Relaxed point defects in Pd3Se4 (Fd-3m)

Each is one defect in a periodic cell, named by the atoms that it adds and removes. Nearby atoms may have rearranged, and its site needn't be the most stable one. Unless it was free, the lattice is the bulk crystal's, which may come from another functional.

One Pd vacancy (Pd23Se32), relaxed in r2SCAN:
55
Lattice="0 0 10.5466 0 -10.5466 0 10.5466 0 0" pbc="T T T"
Se 7.802 -10.436 0.111
Se 5.381 -8.021 0.111
Se 2.526 -5.165 0.111
Se 0.111 -2.745 0.111
Pd 6.592 -3.955 1.318
Se 5.381 -10.436 2.526
Se 7.802 -8.021 2.526
Se 0.111 -5.165 2.526
Se 2.526 -2.745 2.526
Pd 5.28 -7.897 2.65
Se 5.174 -5.372 2.75
Pd 2.65 -5.267 2.65
Pd 10.533 -2.643 2.65
Se 8.009 -2.538 2.75
Pd 7.903 -0.013 2.65
Se 2.761 -7.785 2.761
Se 10.422 -0.125 2.761
Pd 9.221 -6.585 3.962
Pd 3.962 -1.325 3.962
Se 5.174 -7.797 5.174
Se 2.75 -5.372 5.174
Se 10.433 -2.538 5.174
Se 8.009 -0.113 5.174
Pd 2.65 -7.897 5.28
Pd 5.277 -5.27 5.277
Pd 7.907 -2.64 5.277
Pd 10.533 -0.013 5.28
Se 2.526 -10.436 5.381
Se 0.111 -8.021 5.381
Se 7.802 -5.165 5.381
Se 5.381 -2.745 5.381
Pd 6.592 -9.228 6.592
Pd 1.318 -3.955 6.592
Se 0.111 -10.436 7.802
Se 2.526 -8.021 7.802
Se 5.381 -5.165 7.802
Se 7.802 -2.745 7.802
Pd 10.533 -7.897 7.903
Pd 7.907 -5.27 7.907
Pd 5.277 -2.64 7.907
Pd 2.65 -0.013 7.903
Se 8.009 -7.797 8.009
Se 10.433 -5.372 8.009
Se 2.75 -2.538 8.009
Se 5.174 -0.113 8.009
Pd 3.962 -6.585 9.221
Pd 9.221 -1.325 9.221
Se 10.422 -7.785 10.422
Se 8.009 -5.372 10.433
Se 5.174 -2.538 10.433
Se 2.761 -0.125 10.422
Pd 7.903 -7.897 10.533
Pd 10.533 -5.267 10.533
Pd 2.65 -2.643 10.533
Pd 5.28 -0.013 10.533

One Se vacancy (Pd24Se31), relaxed in r2SCAN:
55
Lattice="0 0 10.5466 0 -10.5466 0 10.5466 0 0" pbc="T T T"
Pd 5.284 -10.54 0.007
Pd 7.891 -7.893 0.005
Pd 0.007 -5.263 0.007
Pd 2.654 -2.655 0.005
Se 7.802 -10.422 0.125
Se 0.125 -2.745 0.125
Se 5.345 -8.006 0.154
Se 2.54 -5.201 0.154
Pd 1.084 -9.463 1.084
Pd 6.573 -3.973 1.346
Se 5.345 -10.393 2.54
Se 7.866 -8.015 2.532
Se 0.154 -5.201 2.54
Se 2.532 -2.681 2.532
Pd 7.891 -10.541 2.654
Pd 5.263 -7.888 2.659
Se 5.122 -5.425 2.746
Pd 2.659 -5.284 2.659
Pd 0.005 -2.655 2.654
Se 8.012 -2.535 2.756
Se 10.42 -0.127 2.763
Pd 9.211 -6.589 3.958
Pd 3.958 -1.336 3.958
Se 5.122 -7.8 5.122
Se 2.746 -5.425 5.122
Se 10.448 -2.53 5.183
Se 8.017 -0.098 5.183
Pd 0.007 -10.54 5.284
Se 2.54 -10.393 5.345
Se 0.154 -8.006 5.345
Pd 2.659 -7.888 5.263
Pd 5.261 -5.285 5.261
Pd 7.919 -2.628 5.289
Se 7.81 -5.154 5.393
Se 5.393 -2.737 5.393
Pd 6.573 -9.2 6.573
Pd 1.346 -3.973 6.573
Se 0.125 -10.422 7.802
Se 5.393 -5.154 7.81
Se 7.825 -2.722 7.825
Pd 2.654 -10.541 7.891
Se 2.532 -8.015 7.866
Pd 0.005 -7.893 7.891
Pd 7.919 -5.257 7.919
Pd 5.289 -2.628 7.919
Se 8.012 -7.791 8.012
Se 10.448 -5.364 8.017
Se 2.756 -2.535 8.012
Se 5.183 -0.098 8.017
Pd 3.958 -6.589 9.211
Pd 9.251 -1.296 9.251
Se 10.42 -7.783 10.42
Se 8.017 -5.364 10.448
Se 5.183 -2.53 10.448
Se 2.763 -0.127 10.42
